Relaxed structures: amorphous SiO2/HfO2 with an oxide layer of 75% Tb and 25% Po

Each slab has the added oxide between SiO2 below and HfO2 above. Learned potentials melted, quenched and relaxed it. DFT then relaxed only its middle, for up to 12 steps.

A slab (Hf24O109Po2Si24Tb6), relaxed in r2SCAN:
165
Lattice="10.5 0 0 0 10.5 0 0 0 30" pbc="T T F"
O 3.287 2.171 5.541
O 3.533 9.895 5.485
O 1.272 0.677 5.574
O 3.229 7.18 5.834
O 9.991 2.781 5.928
Si 2.821 0.724 6.088
O 2.45 4.68 6.051
O 5.011 3.895 6.228
O 9.232 0.253 6.277
Si 0.002 1.269 6.335
O 7.404 2.807 6.384
Si 3.462 3.5 6.447
Si 3.416 8.642 6.515
Si 2.376 6.126 6.745
Si 8.826 3.444 6.855
O 0.836 6.633 6.907
O 8.62 5.064 6.954
Si 6.089 3.212 7.232
O 1.993 8.897 7.311
O 4.726 8.61 7.448
O 7.237 9.408 7.402
O 6.768 6.92 7.648
Si 8.752 9.887 7.576
O 3.221 0.674 7.694
O 9.786 8.64 7.749
Si 0.744 7.982 7.838
O 0.48 1.343 7.894
O 3.233 3.182 8.047
O 5.498 1.942 8.054
Si 7.53 5.58 8.07
Si 6.188 8.374 8.066
O 6.457 4.384 8.283
O 3.021 6.167 8.26
O 9.069 2.975 8.397
Si 3.953 1.817 8.596
O 8.807 0.345 8.896
Si 9.789 1.639 8.954
O 1.157 7.659 9.379
O 8.098 5.736 9.613
Si 2.484 6.705 9.695
O 6.07 8.438 9.68
O 3.872 1.689 10.155
O 10.394 1.845 10.427
O 3.693 7.482 10.391
O 1.813 5.639 10.729
O 7.89 3.297 10.79
Si 4.979 8.347 10.908
Si 7.988 4.916 11.016
O 4.391 9.853 11.124
O 6.299 1.187 11.181
Si 4.695 0.907 11.299
Si 7.414 2.156 11.816
O 9.335 5.253 11.86
Si 10.371 1.504 12.018
O 6.677 5.163 11.977
Po 0.41 6.537 11.954
O 0.467 10.49 12.245
O 5.513 7.859 12.313
O 8.72 1.362 12.381
O 4.104 1.492 12.649
O 0.572 2.509 13.016
O 6.792 2.812 13.193
Si 6.306 4.401 13.379
O 1.189 5.75 13.496
O 4.734 4.429 13.765
Si 0.886 10.096 13.773
O 0.781 8.508 14.033
O 2.414 0.081 14.1
Si 3.743 1.022 14.152
Tb 5.403 8.659 14.33
O 7.575 9.598 14.315
O 7.267 4.966 14.521
O 4.975 0.275 14.799
O 10.36 0.414 14.786
Tb 8.098 1.155 14.848
O 3.3 2.423 14.854
Po 8.61 7.849 14.914
Si 3.868 3.957 15.129
Tb 0.92 2.86 15.168
O 9.201 3.278 15.299
Tb 1.9 6.903 15.383
O 4.04 7.232 15.384
O 2.423 4.633 15.505
O 9.556 5.874 15.547
Si 8.479 4.684 15.621
O 6.757 7.411 15.57
O 4.901 4.092 16.32
O 9.059 8.538 16.669
Tb 5.457 6.117 16.767
O 8.505 1.046 16.918
O 1.519 1.468 16.893
O 1.766 8.45 16.947
Tb 0.174 10.083 16.939
O 7.621 4.741 17.003
O 3.986 6.502 18.564
O 6.647 6.75 18.624
Hf 2.365 1.53 18.7
O 1.206 3.37 18.675
O 6.764 10.004 18.707
O 3.879 10.099 18.653
Hf 8.048 1.163 18.82
O 3.744 3.133 18.791
O 1.441 6.506 18.759
Hf 2.518 8.401 18.834
O 9.339 9.993 18.836
O 1.408 10.165 18.815
O 8.848 3.13 18.895
O 9.172 6.639 18.859
Hf 7.972 5.003 18.978
Hf 7.906 8.357 19.125
Hf 2.499 4.864 19.204
O 6.321 1.655 19.815
O 6.29 4.697 20.042
Hf 5.192 10.141 20.114
Hf 5.223 6.67 20.224
Hf 5.035 3.059 20.316
Hf 10.394 3.165 20.282
Hf 0.057 6.628 20.329
O 1.126 1.5 20.377
O 1.172 8.359 20.449
Hf 0.106 10.15 20.406
O 6.405 8.348 20.531
O 3.888 8.307 20.6
O 9.107 1.283 20.712
O 1.137 4.858 20.691
O 3.916 1.312 20.751
O 3.849 4.938 20.757
O 9.106 4.903 20.759
O 9.124 8.366 20.792
O 5.012 3.111 22.405
O 10.264 3.106 22.421
O 5.013 6.613 22.401
O 10.264 6.608 22.422
O 5.011 10.114 22.404
O 10.262 10.104 22.419
O 2.486 3.111 22.603
O 7.738 3.114 22.61
O 2.483 6.611 22.598
O 7.74 6.616 22.61
O 2.484 10.108 22.6
O 7.736 10.117 22.611
Hf 3.603 1.36 22.886
Hf 8.854 1.364 22.905
Hf 3.602 4.863 22.885
Hf 8.855 4.864 22.906
Hf 3.602 8.361 22.883
Hf 8.854 8.366 22.904
Hf 1.024 3.108 24
Hf 6.264 3.115 23.993
Hf 1.022 6.609 24
Hf 6.264 6.616 23.99
Hf 1.022 10.107 23.998
Hf 6.263 10.116 23.993
O 2.174 1.357 24.418
O 4.973 1.367 24.361
O 7.415 1.367 24.428
O 10.232 1.358 24.374
O 2.17 4.862 24.418
O 4.971 4.868 24.36
O 7.412 4.866 24.423
O 10.227 4.856 24.379
O 2.171 8.356 24.418
O 4.972 8.365 24.357
O 7.412 8.367 24.424
O 10.227 8.364 24.377

A slab (Hf24O109Po2Si24Tb6), relaxed in r2SCAN:
165
Lattice="10.5 0 0 0 10.5 0 0 0 29" pbc="T T F"
O 6.418 1.572 5.306
O 6.151 4.342 5.332
O 4.098 6.416 5.307
O 1.29 6.825 5.351
O 8.534 3.008 5.479
O 9.166 7.465 5.451
O 7.341 9.453 5.613
O 0.769 2.7 5.878
Si 6.956 3.012 5.875
O 10.021 4.987 5.941
Si 5.498 5.743 5.939
O 6.619 6.899 5.883
O 4.811 10.078 5.871
Si 2.75 7.057 6.046
Si 6.309 0.128 6.065
Si 10.364 6.546 6.081
Si 7.791 7.989 6.166
O 2.642 0.963 6.336
Si 9.867 3.431 6.286
O 2.774 8.665 6.277
Si 3.431 10.082 6.7
Si 2.055 2.389 6.834
O 3.116 3.634 6.854
O 5.06 5.32 7.446
O 2.64 6.227 7.44
O 6.863 2.955 7.508
O 6.517 0.387 7.65
O 10.346 6.828 7.692
Si 3.524 4.917 7.799
O 8.091 8.083 7.773
O 9.66 3.035 7.861
O 3.594 10.123 8.306
O 1.585 2.335 8.392
Si 6.589 1.735 8.536
Si 9.029 7.041 8.612
O 8.13 5.674 8.786
O 4.963 1.848 8.911
Si 0.158 2.575 9.122
O 3.359 4.47 9.318
Si 4.219 0.524 9.493
O 7.402 1.517 9.903
O 0.149 1.167 9.974
O 5.88 4.584 9.971
O 9.555 7.612 10.003
Si 7.231 5.421 10.138
O 10.489 3.693 10.317
O 1.119 9.303 10.391
O 5.398 10.279 10.357
O 2.921 0.836 10.472
Si 4.367 4.384 10.586
Si 1.333 0.344 10.77
O 6.832 6.818 10.897
Si 6.768 0.433 10.99
Si 0.319 7.995 10.968
O 8.107 4.456 11.136
O 4.44 2.926 11.294
O 1.271 6.79 11.268
O 7.908 9.837 11.289
Si 9.556 3.877 11.646
O 3.899 5.431 11.674
O 1.395 0.703 12.349
O 6.341 1.2 12.34
O 10.043 8.511 12.324
O 9.134 2.611 12.518
Si 6.513 6.999 12.492
Hf 3.28 1.996 12.613
Si 8.629 9.233 12.629
O 10.137 5.047 12.71
Tb 2.094 5.575 12.803
O 1.907 3.288 12.95
O 5.075 7.584 12.947
Tb 6.742 3.314 13.083
O 7.601 8.059 13.133
O 6.832 5.612 13.222
O 3.986 0.372 13.782
O 8.835 10.319 13.772
Tb 10.437 1.324 13.937
O 4.556 3.066 13.931
O 2.668 7.723 14.133
Po 9.038 5.817 14.325
Si 4.183 7.182 14.269
Po 5.967 0.135 14.374
O 3.996 5.559 14.442
O 8.086 4.154 14.744
O 7.014 1.844 14.816
Si 4.149 4.068 15.161
O 10.104 2.782 15.564
O 4.827 7.887 15.554
O 1.026 0.308 15.734
O 2.656 3.756 15.73
O 0.067 5.69 15.682
Tb 2.905 9.505 15.702
O 5.055 0.193 16.142
O 5.377 4.026 16.194
Hf 8.129 2.823 16.364
Hf 0.93 3.795 16.675
O 1.484 8.77 17.374
O 8.662 4.374 17.5
Hf 0.234 0.2 17.606
O 9.09 1.446 17.566
O 6.674 2.135 17.695
Tb 5.12 7.243 17.682
O 9.407 9.118 17.749
Tb 0.054 7.145 17.806
O 3.908 9.207 17.791
O 3.816 5.392 17.85
O 4.146 1.952 18.035
O 1.278 2.276 17.959
O 6.553 8.866 18.092
Hf 5.359 0.221 18.188
Hf 5.23 3.806 18.238
O 1.06 5.103 18.199
O 6.408 5.639 18.328
O 1.479 0.119 19.245
Hf 8.027 5.103 19.33
Hf 2.588 8.915 19.304
Hf 8.109 9.116 19.303
Hf 2.693 1.816 19.356
Hf 8.037 1.92 19.373
Hf 2.622 5.611 19.396
O 8.89 7.081 19.539
O 1.393 7.282 19.529
O 6.793 0.306 19.603
O 6.656 3.566 19.714
O 3.978 0.161 19.846
O 3.65 3.716 19.808
O 3.962 7.241 19.766
O 9.301 0.222 19.863
O 9.268 3.553 19.915
O 2.783 1.914 21.487
O 8.033 1.914 21.49
O 2.783 5.416 21.487
O 8.033 5.415 21.489
O 2.784 8.914 21.486
O 8.033 8.912 21.488
O 0.06 1.911 21.689
O 5.312 1.913 21.685
O 0.061 5.411 21.687
O 5.312 5.412 21.684
O 0.061 8.912 21.686
O 5.311 8.914 21.683
Hf 4.2 0.164 21.971
Hf 9.45 0.16 21.974
Hf 4.2 3.664 21.97
Hf 9.448 3.661 21.975
Hf 4.199 7.163 21.969
Hf 9.448 7.161 21.974
Hf 1.536 1.911 23.074
Hf 6.785 1.912 23.074
Hf 1.536 5.41 23.074
Hf 6.786 5.412 23.074
Hf 1.537 8.91 23.073
Hf 6.784 8.912 23.073
O 2.833 0.163 23.443
O 8.082 0.162 23.447
O 2.831 3.663 23.442
O 8.081 3.664 23.448
O 2.833 7.163 23.445
O 8.082 7.163 23.449
O 0.391 0.16 23.499
O 5.64 0.164 23.496
O 0.391 3.661 23.502
O 5.64 3.664 23.498
O 0.392 7.161 23.499
O 5.641 7.164 23.496

A slab (Hf24O109Po2Si24Tb6), relaxed in r2SCAN:
165
Lattice="10.5 0 0 0 10.5 0 0 0 29" pbc="T T F"
O 2.559 4.74 5.19
O 4.433 6.752 5.203
O 5.259 4.156 5.259
O 10.474 4.151 5.527
Si 4.066 5.213 5.637
O 2.59 8.597 5.636
O 5.955 1.586 5.744
O 5.133 9.379 5.699
O 7.864 3.404 5.937
O 10.284 9.016 5.915
Si 4.122 8.143 6.043
Si 6.244 3.152 6.124
Si 1.242 4.993 6.141
O 0.971 6.608 6.173
O 7.634 10.082 6.201
Si 1.165 8.214 6.344
Si 6.064 0.06 6.358
Si 9.262 3.897 6.602
Si 8.955 9.348 6.84
O 3.843 5.244 7.236
O 9.126 5.378 7.243
O 8.441 7.936 7.414
O 4.256 7.725 7.641
O 5.896 3.523 7.67
O 1.379 4.453 7.693
O 9.848 2.943 7.816
O 5.434 0.229 7.858
O 1.408 8.662 7.877
O 6.817 6.023 8.017
Si 8.358 6.497 8.094
O 9.446 10.3 8.054
Si 3.867 6.323 8.43
Si 6.134 4.733 8.731
Si 0.545 3.571 8.79
O 7.274 1.336 9.067
Si 8.616 0.455 9.326
Si 5.663 0.925 9.279
O 4.328 1.93 9.302
O 1.641 2.407 9.323
Si 2.13 8.681 9.308
O 4.832 5.468 9.418
O 2.815 7.132 9.411
O 2.688 10.285 9.5
O 8.898 6.45 9.642
Si 2.864 1.429 9.842
O 6.938 4.042 9.913
O 0.038 4.448 10.02
O 9.714 1.325 10.122
O 8.149 9.767 10.369
O 5.516 0.054 10.595
O 1.171 8.505 10.602
Si 9.57 5.488 10.778
O 3.074 1.67 11.497
Si 7.023 3.999 11.521
Si 10.223 1.212 11.654
O 0.941 0.193 11.793
O 8.486 4.771 11.757
O 10.461 6.299 11.887
Si 1.573 9.239 11.998
Si 8.15 9.691 11.976
O 7.171 2.575 12.188
O 10.455 2.624 12.29
O 5.911 4.903 12.285
O 8.78 8.252 12.303
O 3.107 9.186 12.382
Tb 4.708 0.106 12.534
O 9.01 0.459 12.554
O 2.597 3.953 12.916
O 6.779 9.664 12.9
Si 2.926 2.369 13.007
Si 9.968 7.423 12.974
O 0.774 8.424 13.203
Po 2.35 5.826 13.59
O 4.411 2.094 13.658
Tb 8.813 2.842 13.672
O 1.975 1.461 13.911
Hf 6.135 5.481 14.141
O 6.595 7.342 14.157
O 9.704 6.902 14.437
Si 6.556 8.908 14.402
O 4.097 5.992 14.582
O 7.825 4.552 14.675
O 5.072 9.473 14.79
O 7.26 1.994 15.333
O 0.011 2.902 15.272
O 1.641 5.673 15.408
O 7.752 9.356 15.365
Hf 1.069 1.287 15.683
O 10.098 10.441 15.834
Tb 4.739 2.082 15.923
O 5.635 4.55 15.917
Tb 10.454 8.223 15.966
O 3.073 0.542 16.319
Hf 7.995 0.508 16.49
O 3.169 3.583 16.457
Hf 7.506 3.819 16.576
Hf 3.841 5.38 16.748
Hf 3.957 9.253 16.655
O 2.176 8.292 16.841
Tb 0.717 4.104 17.042
O 5.955 0.218 17.139
O 8.905 5.137 17.217
O 4.886 7.41 17.173
O 8.738 2.369 17.312
O 1.175 2 17.533
O 5.957 2.788 17.715
O 9.325 7.778 17.764
O 2.171 5.777 17.926
O 8.773 0.173 18.359
O 5.027 5.144 18.566
O 3.876 9.665 18.643
Hf 1.99 7.472 18.922
O 0.894 9.294 18.979
Tb 2.123 0.759 19.058
O 10.253 3.939 19.13
Hf 5.57 7.204 19.065
Hf 5.65 0.192 19.174
Hf 9.065 5.558 19.182
O 6.549 8.961 19.24
Hf 9.085 2.264 19.267
O 7.658 3.972 19.412
Po 9.355 9.024 19.371
Hf 5.724 3.487 19.515
O 4.186 1.718 19.735
O 7.381 6.587 19.812
O 0.243 6.775 19.799
O 7.105 1.547 19.88
O 3.737 7.167 19.869
O 0.212 1.349 19.951
O 2.071 0.045 21.493
O 5.569 0.046 21.493
O 9.073 0.046 21.494
O 2.07 5.296 21.491
O 5.571 5.297 21.492
O 9.072 5.296 21.49
O 2.071 2.571 21.685
O 5.571 2.572 21.687
O 9.068 2.572 21.685
O 2.07 7.823 21.683
O 5.571 7.823 21.686
O 9.07 7.822 21.685
Hf 0.319 1.456 21.975
Hf 3.82 1.456 21.976
Hf 7.319 1.457 21.976
Hf 0.319 6.707 21.974
Hf 3.82 6.708 21.974
Hf 7.32 6.708 21.974
Hf 2.071 4.042 23.074
Hf 5.571 4.043 23.075
Hf 9.07 4.043 23.075
Hf 2.071 9.292 23.076
Hf 5.571 9.293 23.076
Hf 9.072 9.292 23.076
O 0.319 5.337 23.448
O 3.819 5.337 23.448
O 7.322 5.336 23.448
O 0.321 0.087 23.45
O 3.82 0.086 23.451
O 7.32 0.085 23.45
O 0.32 2.896 23.498
O 3.82 2.896 23.501
O 7.32 2.895 23.503
O 0.321 8.145 23.499
O 3.819 8.145 23.5
O 7.321 8.144 23.502

A slab (Hf24O109Po2Si24Tb6), relaxed in r2SCAN:
165
Lattice="10.5 0 0 0 10.5 0 0 0 29" pbc="T T F"
O 8.712 0.802 5.085
O 0.924 1.578 5.199
O 3.072 6.178 5.24
O 3.571 0.845 5.252
O 9.361 3.34 5.327
O 2.744 3.464 5.34
O 8.337 8.736 5.526
O 6.132 10.405 5.483
O 0.664 5.128 5.648
Si 9.87 1.815 5.664
O 8.807 6.131 5.736
O 4.128 8.732 5.71
Si 2.43 1.911 5.768
Si 7.721 10.218 5.828
Si 2.249 4.91 5.889
Si 4.583 10.281 6.009
Si 9.651 4.77 6.07
Si 3.612 7.319 6.296
Si 8.448 7.494 6.566
O 4.711 6.505 7.175
O 9.931 1.533 7.268
O 7.008 7.413 7.26
O 2.352 7.602 7.306
O 2.51 1.845 7.396
O 7.852 10.403 7.441
O 2.392 4.998 7.513
O 4.439 0.126 7.612
O 9.295 4.494 7.643
O 9.434 7.773 7.844
O 7.606 2.42 7.936
O 6.715 4.896 8.024
Si 6.062 6.389 8.035
Si 8.604 1.15 8.121
Si 2.115 6.365 8.345
Si 3.667 1.329 8.414
Si 7.96 3.932 8.395
O 4.771 2.489 8.79
O 0.742 6.727 9.132
Si 9.849 7.584 9.363
O 2.931 0.498 9.605
O 9.068 0.917 9.617
O 3.083 6.123 9.608
O 5.862 6.789 9.58
O 8.497 3.869 9.97
O 8.983 6.54 10.227
O 9.818 8.988 10.159
Si 4.814 2.837 10.445
O 5.402 4.333 10.545
O 2.771 8.467 10.611
Si 8.96 10.249 10.725
Po 10.183 4.863 10.753
Si 3.228 9.989 10.821
Si 5.666 5.877 10.909
Si 2.942 6.904 11.029
O 7.377 10.003 10.972
O 5.901 1.802 11.149
O 3.373 2.7 11.128
O 4.791 9.938 11.17
Si 6.098 0.26 11.651
O 4.379 6.509 11.732
O 6.936 5.911 11.859
O 1.691 6.423 11.904
O 2.332 0.044 12.102
O 9.647 0.292 12.062
O 0.375 3.555 12.244
O 9.548 5.758 12.766
Tb 2.266 2.327 12.951
Si 7.919 6.097 13.148
O 6.214 0.154 13.266
Si 9.362 0.954 13.508
O 8.237 2.148 13.463
O 4.322 3.226 13.63
Si 2.172 9.779 13.586
O 7.623 7.602 13.662
O 3.092 8.469 13.888
O 0.683 9.192 13.854
Tb 1.236 6.937 14.035
O 0.198 1.691 14.05
Tb 9.579 3.773 14.086
O 7.574 4.828 14.136
Po 4.484 5.089 14.278
O 8.717 10.372 14.534
O 2.725 0.46 14.552
Tb 6.314 2.224 14.595
O 2.514 5.163 14.596
Hf 6.931 9.186 14.725
O 9.796 7.057 15.331
O 5.549 8.069 15.676
O 5.917 0.393 15.805
O 5.242 4.144 15.881
Tb 10.078 9.218 15.852
Tb 3.687 9.314 15.946
O 10.132 4.565 16.12
O 1.744 7.994 16.332
Si 9.328 5.962 16.418
O 7.931 8.816 16.452
O 7.31 2.584 16.617
O 7.743 5.953 16.747
Hf 6.481 4.245 17.547
O 0.213 2.272 17.6
Hf 6.544 7.771 17.599
Hf 6.425 0.91 17.741
O 2.85 10.253 17.759
O 5.339 6.114 17.904
O 10.116 6.266 17.856
O 5.398 9.467 17.928
O 0.173 9.519 17.988
O 5.334 2.612 18.103
Hf 0.79 4.102 18.078
Hf 1.296 7.571 18.26
O 2.264 5.718 18.386
O 7.986 0.223 18.642
Hf 1.339 0.941 18.565
O 2.375 2.923 18.59
O 7.671 4.702 19.097
O 8.005 7.792 19.084
O 2.82 8.002 19.399
Hf 4.044 6.201 19.475
Hf 9.274 9.549 19.529
Hf 4.021 9.677 19.504
Hf 4.024 2.479 19.606
Hf 8.975 6.023 19.64
O 10.481 4.53 19.828
O 5.348 0.8 19.858
O 0.035 0.59 20.027
O 2.791 0.81 20.013
O 4.805 4.365 19.979
O 5.23 7.825 19.99
O 10.491 7.767 19.977
O 4.038 2.565 21.643
O 9.293 2.583 21.643
O 4.044 6.054 21.649
O 9.296 6.082 21.642
O 4.037 9.577 21.652
O 9.29 9.572 21.651
O 1.315 2.576 21.845
O 6.567 2.574 21.831
O 1.323 6.077 21.842
O 6.569 6.07 21.832
O 6.562 9.575 21.847
O 1.316 9.573 21.857
Hf 0.203 0.826 22.135
Hf 5.446 0.826 22.133
Hf 0.203 4.329 22.128
Hf 5.447 4.32 22.127
Hf 0.203 7.823 22.14
Hf 5.454 7.82 22.131
Hf 2.787 2.572 23.232
Hf 8.031 2.578 23.223
Hf 2.786 6.068 23.234
Hf 8.037 6.074 23.223
Hf 2.788 9.572 23.241
Hf 8.034 9.576 23.231
O 4.077 0.825 23.609
O 9.323 0.832 23.597
O 4.076 4.311 23.603
O 9.323 4.333 23.594
O 4.078 7.816 23.597
O 9.326 7.825 23.607
O 1.636 0.826 23.666
O 6.884 0.831 23.656
O 1.633 4.326 23.661
O 6.882 4.325 23.652
O 1.638 7.818 23.671
O 6.887 7.821 23.655

A slab (Hf24O109Po2Si24Tb6), relaxed in r2SCAN:
165
Lattice="10.5 0 0 0 10.5 0 0 0 29" pbc="T T F"
O 4.519 5.859 5.047
O 4.384 8.617 5.149
O 6.736 7.377 5.186
O 4.951 3.143 5.382
O 8.844 5.83 5.524
O 5.227 0.574 5.584
Si 5.155 7.275 5.57
O 8.979 3.137 5.723
O 2.621 10.382 5.836
O 0.638 4.596 5.981
Si 4.517 4.554 6.038
Si 8.043 7.101 6.121
Si 4.161 9.939 6.055
O 8.569 0.456 6.23
Si 9.541 4.578 6.24
O 9.036 8.365 6.183
O 1.422 2.11 6.291
Si 5.426 1.963 6.399
Si 8.461 1.982 6.745
O 3.075 4.313 6.731
Si 1.624 3.633 6.845
Si 1.598 0.597 6.872
O 6.899 2.22 6.964
Si 9.264 9.726 7.019
O 5.689 4.797 7.145
O 0.322 10.137 7.064
O 5.017 7.252 7.197
O 7.51 6.721 7.619
O 4.37 9.854 7.695
O 4.508 1.939 7.753
O 9.303 4.631 7.874
Si 6.006 6.187 7.917
O 9.339 2.092 8.126
O 2.257 0.732 8.35
O 1.1 3.578 8.398
Si 3.866 0.668 8.536
O 8.564 9.489 8.487
Si 10.008 3.449 8.758
O 5.958 6.104 9.529
Si 7.881 9.739 9.95
O 4.061 0.204 10.087
O 6.97 8.444 10.091
O 7.056 0.568 10.317
O 9.939 3.239 10.322
O 1.578 9.745 10.499
Si 6.896 6.914 10.589
Tb 0.148 1.212 10.73
O 8.457 6.328 10.737
O 9.241 9.776 10.887
O 5.513 2.749 11.078
Si 2.872 0.073 11.229
Po 0.308 8.264 11.166
O 2.28 1.571 11.318
Si 6.351 1.477 11.554
O 6.256 6.976 12.054
O 0.178 5.924 12.227
Si 9.011 5.863 12.241
O 7.661 1.908 12.492
O 5.326 0.77 12.618
O 8.333 4.481 12.602
O 3.086 9.741 12.603
O 10.299 1.234 12.811
Tb 4.127 2.821 12.847
O 2.458 4.569 12.82
O 2.347 7.279 12.868
O 0.202 8.947 12.909
O 8.604 7.11 13.176
Si 1.604 5.868 13.262
Po 0.532 3.056 13.447
Si 7.025 7.577 13.404
Si 7.679 3.243 13.482
O 7.094 9.197 13.456
O 2.179 1.946 13.845
Si 2.788 8.606 13.787
O 6.204 3.543 14.039
Tb 9.065 10.166 13.972
O 8.928 2.986 14.514
O 4.231 8.45 14.533
O 6.436 6.75 14.596
O 1.078 5.752 14.756
Tb 5.367 10.405 14.753
O 1.754 8.955 14.947
O 4.306 1.926 14.967
O 0.795 3.212 15.45
O 9.376 8.905 15.686
O 8.235 0.813 15.782
Hf 2.408 1.676 15.89
O 3.676 5.711 15.988
Hf 5.155 7.146 16.066
O 0.575 0.658 16.201
Tb 5.115 3.712 16.171
O 6.425 9.096 16.156
Hf 9.644 2.346 16.485
Hf 0.612 8.932 16.63
O 3.498 0.118 16.677
Hf 1.769 5.144 16.652
O 6.267 5.509 16.888
O 2.97 3.288 16.995
Hf 7.979 9.849 17.13
O 8.477 4.003 17.197
O 1.204 7.014 17.329
O 8.548 6.809 17.443
O 5.821 2.354 17.579
Si 7.71 5.426 17.589
O 0.5 3.616 17.734
O 5.03 7.816 17.876
O 9.681 9.325 18.204
Si 3.05 10.457 18.247
O 9.289 1.608 18.307
O 2.018 9.202 18.361
O 2.02 1.214 18.515
O 2.518 5.23 18.706
O 6.795 10.364 18.756
Hf 2.199 3.235 19.132
O 7.78 5.263 19.225
O 4.32 10.474 19.238
Hf 9.236 3.681 19.27
Hf 5.811 1.691 19.365
Hf 9.141 6.985 19.415
Hf 2.081 7.107 19.361
Hf 5.59 8.754 19.45
O 10.326 5.385 19.514
Tb 0.004 0.378 19.63
O 3.995 2.723 19.902
O 7.448 2.675 20.009
O 3.78 7.909 20.04
O 0.384 7.977 20.026
O 7.403 7.994 19.967
O 0.427 2.659 20.072
O 2.157 1.325 21.644
O 5.649 1.323 21.646
O 9.144 1.322 21.646
O 2.153 6.581 21.619
O 5.647 6.576 21.624
O 9.145 6.577 21.62
O 5.649 3.849 21.84
O 9.149 3.848 21.835
O 2.153 3.851 21.829
O 2.156 9.108 21.818
O 5.658 9.106 21.821
O 9.153 9.106 21.819
Hf 0.402 2.737 22.127
Hf 3.901 2.733 22.132
Hf 7.398 2.735 22.133
Hf 0.404 7.991 22.098
Hf 3.905 7.989 22.099
Hf 7.404 7.988 22.102
Hf 2.156 0.067 23.222
Hf 5.656 0.067 23.225
Hf 9.154 0.067 23.224
Hf 2.153 5.329 23.208
Hf 5.649 5.329 23.215
Hf 9.151 5.329 23.21
O 0.403 1.362 23.597
O 3.903 1.361 23.606
O 7.398 1.363 23.607
O 0.403 4.181 23.645
O 0.4 6.621 23.57
O 3.898 6.621 23.577
O 7.398 6.621 23.578
O 0.405 9.419 23.636
O 3.907 9.417 23.636
O 7.408 9.418 23.641
O 3.898 4.179 23.652
O 7.401 4.182 23.65
